Relaxed crystal structures

BeMnO2 (P-4m2), relaxed in r2SCAN+U+rVV10:
{"group": "P-4m2", "cell": {"a": 2.874, "c": 4.571}, "sites": [["Be", "1a", 0, 0, 0], ["Mn", "1c", 0.5, 0.5, 0.5], ["O", "2g", 0, 0.5, 0.1926]]}

Mn2Pt3O8 (C2/m), relaxed in r2SCAN+U+rVV10:
{"group": "C2/m", "cell": {"a": 9.948, "b": 6.091, "c": 5.298, "beta": 102.8}, "sites": [["Pt", "2c", 0, 0, 0.5], ["Pt", "4g", 0, 0.2512, 0], ["Mn", "4i", 0.2979, 0, 0.4042], ["O", "8j", 0.1176, 0.2257, 0.3643], ["O", "4i", 0.1023, 0, 0.8741], ["O", "4i", 0.6034, 0, 0.8893]]}

Ca2Pt3O8 (C2/m), relaxed in r2SCAN+U+rVV10:
{"group": "C2/m", "cell": {"a": 10.966, "b": 6.213, "c": 5.273, "beta": 110.41}, "sites": [["Pt", "2c", 0, 0, 0.5], ["Pt", "4g", 0, 0.2538, 0], ["Ca", "4i", 0.2805, 0, 0.3441], ["O", "8j", 0.1085, 0.2237, 0.3962], ["O", "4i", 0.0979, 0, 0.9064], ["O", "4i", 0.6022, 0, 0.9377]]}

Be3Mn2O5 (Cmc21), relaxed in r2SCAN+U+rVV10:
{"group": "Cmc2_1", "cell": {"a": 16.076, "b": 4.865, "c": 4.497}, "sites": [["Be", "4a", 0, 0.3321, 0], ["O", "4a", 0, 0.3433, 0.3745], ["Be", "8b", 0.0812, 0.8404, 0.0057], ["O", "8b", 0.0773, 0.8489, 0.3702], ["Mn", "8b", 0.1916, 0.2952, 0.9623], ["O", "8b", 0.1793, 0.2776, 0.4357]]}

MnC2O4 (P21/c), relaxed in r2SCAN+U+rVV10:
{"group": "P2_1/n", "cell": {"a": 5.772, "b": 5.057, "c": 5.624, "beta": 114.8}, "sites": [["Mn", "2a", 0, 0, 0], ["C", "4e", 0.0831, 0.1258, 0.5411], ["O", "4e", 0.1764, 0.2069, 0.3868], ["O", "4e", 0.8869, 0.7678, 0.2477]]}

Be2MnO3 (Cmc21), relaxed in r2SCAN+U+rVV10:
{"group": "Cmc2_1", "cell": {"a": 8.826, "b": 5.05, "c": 4.568}, "sites": [["Mn", "4a", 0, 0.3194, 0.97], ["O", "4a", 0, 0.2677, 0.4297], ["Be", "8b", 0.3232, 0.3432, -0.0088], ["O", "8b", 0.2996, 0.3622, 0.3482]]}

Be2MnO3 (Pbca), relaxed in r2SCAN+U+rVV10:
{"group": "Pbca", "cell": {"a": 9.172, "b": 4.976, "c": 4.553}, "sites": [["Mn", "4b", 0, 0, 0.5], ["O", "4a", 0, 0, 0], ["Be", "8c", 0.1808, 0.9156, 0.0401], ["O", "8c", 0.206, 0.8806, 0.3933]]}

Be2MnO3 (Cc), relaxed in r2SCAN+U+rVV10:
{"group": "Cc", "cell": {"a": 4.529, "b": 9.012, "c": 5.077, "beta": 90.52}, "sites": [["Be", "4a", 0, 0.0621, 0], ["Be", "4a", 0.0002, 0.4227, 0.8238], ["Mn", "4a", 0.4805, 0.2289, 0.8363], ["O", "4a", 0.3545, 0.4501, 0.7952], ["O", "4a", 0.3558, 0.0408, 0.0317], ["O", "4a", 0.4412, 0.2531, 0.4161]]}

Be2MnO3 (Pca21), relaxed in r2SCAN+U+rVV10:
{"group": "Pca2_1", "cell": {"a": 9.033, "b": 4.502, "c": 5.1}, "sites": [["Mn", "4a", 0.0259, 0.2524, 0.06], ["O", "4a", 0.0057, 0.7538, 0.9748], ["Be", "4a", 0.1905, 0.795, 0.8831], ["Be", "4a", 0.8285, 0.7055, 0.0622], ["O", "4a", 0.2134, 0.1523, 0.8496], ["O", "4a", 0.8007, 0.3494, 0.0895]]}

Be2MnO3 (Cc), relaxed in r2SCAN+U:
{"group": "Cc", "cell": {"a": 4.538, "b": 9.033, "c": 5.09, "beta": 90.52}, "sites": [["Be", "4a", 0, 0.0622, 0], ["Be", "4a", 0.0002, 0.4231, 0.8236], ["Mn", "4a", 0.4807, 0.2296, 0.837], ["O", "4a", 0.3545, 0.4505, 0.7949], ["O", "4a", 0.3558, 0.0414, 0.031], ["O", "4a", 0.441, 0.2525, 0.4175]]}
